Relaxed structures: P63/mmc Ti(10-10) on Pnma BaCl2(101)

4 cells of Ti(10-10) on 1 of BaCl2(101), with [0001] along [010]; the film is strained by +4.5% and +1.5% in the plane and −2.7% along its normal. The learned potential PET-MAD placed the film on the substrate, for up to three pairs of terminations. DFT then relaxed up to 6 Å on each side of the interface, with the rest of the substrate held and the rest of the film rigid, and the same atoms of each slab alone.

The interface (12 Ba, 24 Cl and 40 Ti atoms), relaxed in r2SCAN+rVV10:
76
Lattice="4.7076 0 0 0 12.2467 0 0 0 44.8" pbc="T T F"
Cl 3.531 1.051 6.927
Ba 1.173 0.309 8.583
Cl 3.526 10.069 8.961
Cl 3.526 6.375 9.682
Ba 1.166 8.372 10.275
Cl 3.528 1.579 10.505
Cl 1.178 11.234 11.484
Ba 3.531 4.247 11.938
Cl 1.177 6.106 12.365
Cl 3.533 8.87 12.887
Cl 1.177 2.485 13.237
Ba 3.531 12.115 13.225
Cl 3.531 5.261 14.936
Ba 1.177 7.889 14.865
Cl 1.177 11.089 15.292
Cl 3.531 1.59 15.81
Ba 1.177 3.489 16.296
Cl 3.531 8.716 16.643
Cl 1.177 6.276 17.541
Ba 3.531 11.503 17.888
Cl 1.177 1.156 18.373
Cl 3.531 3.903 18.892
Cl 1.177 9.731 19.248
Ba 3.531 7.103 19.318
Ba 1.18 3.039 20.812
Cl 3.533 0.027 20.922
Cl 1.175 6.21 21.207
Cl 3.516 8.727 22.17
Ba 1.158 10.642 22.27
Cl 3.533 3.928 22.499
Cl 1.217 1.228 23.23
Ba 3.517 6.44 24.354
Ba 3.541 2.126 25.047
Cl 1.163 4.49 25.048
Cl 1.168 8.325 25.137
Cl 0.335 11.609 25.817
Ti 1.078 9.833 27.422
Ti 1.132 3.774 27.496
Ti 1.126 7.041 27.476
Ti 1.069 0.937 27.714
Ti 3.499 11.433 28.21
Ti 3.476 2.401 28.342
Ti 3.503 5.412 28.291
Ti 3.487 8.432 28.292
Ti 1.147 5.434 29.907
Ti 1.147 8.477 29.944
Ti 1.153 11.456 29.888
Ti 1.137 2.455 30.021
Ti 3.504 0.738 30.548
Ti 3.498 3.941 30.715
Ti 3.504 6.934 30.673
Ti 3.5 10.006 30.666
Ti 1.144 0.844 32.405
Ti 1.144 3.906 32.405
Ti 1.144 6.967 32.405
Ti 1.144 10.029 32.405
Ti 3.499 2.379 33.142
Ti 3.499 5.44 33.142
Ti 3.499 8.502 33.142
Ti 3.499 11.564 33.142
Ti 1.134 2.371 34.885
Ti 1.134 5.432 34.885
Ti 1.134 8.494 34.885
Ti 1.134 11.556 34.885
Ti 3.492 0.844 35.59
Ti 3.492 3.906 35.59
Ti 3.492 6.967 35.59
Ti 3.492 10.029 35.59
Ti 1.136 0.831 37.211
Ti 1.136 3.893 37.211
Ti 1.136 6.954 37.211
Ti 1.136 10.016 37.211
Ti 3.487 2.367 37.911
Ti 3.487 5.429 37.911
Ti 3.487 8.491 37.911
Ti 3.487 11.552 37.911

The slab of Pnma BaCl2(101) alone (12 Ba and 24 Cl atoms), relaxed in r2SCAN+rVV10:
36
Lattice="4.7076 0 0 0 12.2467 0 0 0 33.6" pbc="T T F"
Cl 3.531 1.051 6.607
Ba 1.173 0.309 8.264
Cl 3.526 10.069 8.642
Cl 3.526 6.375 9.363
Ba 1.166 8.372 9.956
Cl 3.528 1.579 10.185
Cl 1.178 11.234 11.165
Ba 3.531 4.247 11.618
Cl 1.177 6.106 12.046
Cl 3.533 8.87 12.567
Cl 1.177 2.485 12.917
Ba 3.531 12.115 12.905
Ba 1.177 7.889 14.546
Cl 3.531 5.261 14.617
Cl 1.177 11.089 14.973
Cl 3.531 1.59 15.491
Ba 1.177 3.489 15.976
Cl 3.531 8.716 16.324
Cl 1.177 6.276 17.221
Ba 3.531 11.503 17.568
Cl 1.177 1.156 18.054
Cl 3.531 3.903 18.573
Cl 1.177 9.731 18.928
Ba 3.531 7.103 18.999
Cl 3.531 0.284 20.644
Ba 1.176 2.875 20.648
Cl 1.177 6.138 20.987
Cl 3.53 8.907 21.482
Ba 1.177 10.753 21.921
Cl 3.53 3.771 22.373
Cl 1.177 1.166 23.38
Ba 3.528 6.646 23.57
Cl 1.175 8.627 24.159
Cl 1.175 4.944 24.878
Ba 3.53 2.499 25.277
Cl 1.177 1.798 26.928

The strained slab of P63/mmc Ti(10-10) alone (40 Ti atoms), relaxed in r2SCAN+rVV10:
40
Lattice="4.7076 0 0 0 12.2467 0 0 0 24" pbc="T T F"
Ti 1.146 0.86 6.793
Ti 1.147 3.926 6.792
Ti 1.146 6.984 6.793
Ti 1.145 10.049 6.791
Ti 3.506 2.394 7.512
Ti 3.504 5.456 7.511
Ti 3.506 8.519 7.512
Ti 3.504 11.578 7.512
Ti 1.156 2.392 9.162
Ti 1.154 5.453 9.163
Ti 1.156 8.516 9.162
Ti 1.155 11.575 9.162
Ti 3.511 0.862 9.882
Ti 3.51 3.924 9.883
Ti 3.511 6.986 9.882
Ti 3.511 10.047 9.884
Ti 1.16 0.858 11.63
Ti 1.16 3.92 11.63
Ti 1.16 6.981 11.63
Ti 1.16 10.043 11.63
Ti 3.515 2.393 12.367
Ti 3.515 5.455 12.367
Ti 3.515 8.516 12.367
Ti 3.515 11.578 12.367
Ti 1.15 2.385 14.11
Ti 1.15 5.447 14.11
Ti 1.15 8.508 14.11
Ti 1.15 11.57 14.11
Ti 3.508 0.858 14.815
Ti 3.508 3.92 14.815
Ti 3.508 6.981 14.815
Ti 3.508 10.043 14.815
Ti 1.152 0.845 16.436
Ti 1.152 3.907 16.436
Ti 1.152 6.968 16.436
Ti 1.152 10.03 16.436
Ti 3.502 2.381 17.136
Ti 3.502 5.443 17.136
Ti 3.502 8.505 17.136
Ti 3.502 11.566 17.136

The interface (12 Ba, 24 Cl and 40 Ti atoms), relaxed in r2SCAN+rVV10:
76
Lattice="4.7076 0 0 0 12.2467 0 0 0 43.2" pbc="T T F"
Cl 3.545 1.427 6.549
Cl 1.173 6.032 7.79
Ba 3.527 4.117 7.857
Cl 3.53 9.114 8.766
Ba 3.529 12.162 9.105
Cl 1.176 2.411 9.164
Ba 1.175 7.899 10.445
Cl 3.527 5.281 10.72
Cl 1.176 11.14 10.977
Cl 3.529 1.611 11.625
Ba 1.172 3.507 12.149
Cl 3.531 8.716 12.402
Cl 1.177 6.276 13.3
Ba 3.531 11.503 13.647
Cl 1.177 1.156 14.132
Cl 3.531 3.903 14.651
Cl 1.177 9.731 15.007
Ba 3.531 7.103 15.077
Ba 1.177 2.892 16.643
Cl 3.531 0.264 16.714
Cl 1.177 6.092 17.07
Cl 3.531 8.839 17.588
Ba 1.177 10.738 18.074
Cl 3.531 3.718 18.421
Cl 1.168 1.278 19.305
Ba 3.54 6.507 19.599
Cl 1.179 8.394 20.157
Cl 3.506 11.131 20.726
Cl 1.174 4.615 21.023
Ba 3.523 2.086 21.197
Cl 3.54 7.603 22.595
Ba 1.129 10.207 22.692
Cl 1.164 1.007 22.892
Ba 1.192 5.911 23.883
Cl 3.544 3.781 24.277
Cl 3.467 10.211 24.736
Ti 3.553 2.274 26.387
Ti 3.549 8.107 26.401
Ti 3.551 5.335 26.58
Ti 3.541 11.573 26.771
Ti 1.201 6.792 27.236
Ti 1.229 9.765 27.244
Ti 1.207 0.857 27.258
Ti 1.207 3.748 27.349
Ti 3.568 0.9 28.936
Ti 3.565 3.787 28.925
Ti 3.568 6.82 28.934
Ti 3.586 9.747 28.874
Ti 1.236 11.383 29.414
Ti 1.215 2.28 29.719
Ti 1.213 5.307 29.655
Ti 1.222 8.358 29.657
Ti 3.577 2.264 31.38
Ti 3.577 5.326 31.38
Ti 3.577 8.388 31.38
Ti 3.577 11.45 31.38
Ti 1.225 0.738 32.118
Ti 1.225 3.799 32.118
Ti 1.225 6.861 32.118
Ti 1.225 9.923 32.118
Ti 3.567 0.73 33.86
Ti 3.567 3.791 33.86
Ti 3.567 6.853 33.86
Ti 3.567 9.915 33.86
Ti 1.217 2.264 34.565
Ti 1.217 5.326 34.565
Ti 1.217 8.388 34.565
Ti 1.217 11.45 34.565
Ti 3.569 2.252 36.187
Ti 3.569 5.313 36.187
Ti 3.569 8.375 36.187
Ti 3.569 11.437 36.187
Ti 1.212 0.726 36.886
Ti 1.212 3.788 36.886
Ti 1.212 6.849 36.886
Ti 1.212 9.911 36.886

The slab of Pnma BaCl2(101) alone (12 Ba and 24 Cl atoms), relaxed in r2SCAN+rVV10:
36
Lattice="4.7076 0 0 0 12.2467 0 0 0 32" pbc="T T F"
Cl 3.545 1.427 6.687
Cl 1.173 6.032 7.928
Ba 3.527 4.117 7.995
Cl 3.53 9.114 8.904
Ba 3.529 12.162 9.243
Cl 1.176 2.411 9.303
Ba 1.175 7.899 10.583
Cl 3.527 5.281 10.859
Cl 1.176 11.14 11.116
Cl 3.529 1.611 11.764
Ba 1.172 3.507 12.288
Cl 3.531 8.716 12.54
Cl 1.177 6.276 13.438
Ba 3.531 11.503 13.785
Cl 1.177 1.156 14.271
Cl 3.531 3.903 14.789
Cl 1.177 9.731 15.145
Ba 3.531 7.103 15.216
Ba 1.177 2.892 16.782
Cl 3.531 0.264 16.852
Cl 1.177 6.092 17.208
Cl 3.531 8.839 17.727
Ba 1.177 10.738 18.212
Cl 3.531 3.718 18.559
Cl 1.179 1.289 19.496
Ba 3.532 6.486 19.719
Cl 1.178 8.382 20.232
Cl 3.531 11.09 20.884
Cl 1.179 4.711 21.165
Ba 3.531 2.093 21.445
Cl 3.534 7.566 22.698
Ba 1.18 10.07 22.763
Cl 1.177 0.87 23.119
Ba 1.178 5.87 24.029
Cl 3.535 3.954 24.105
Cl 1.185 8.559 25.313
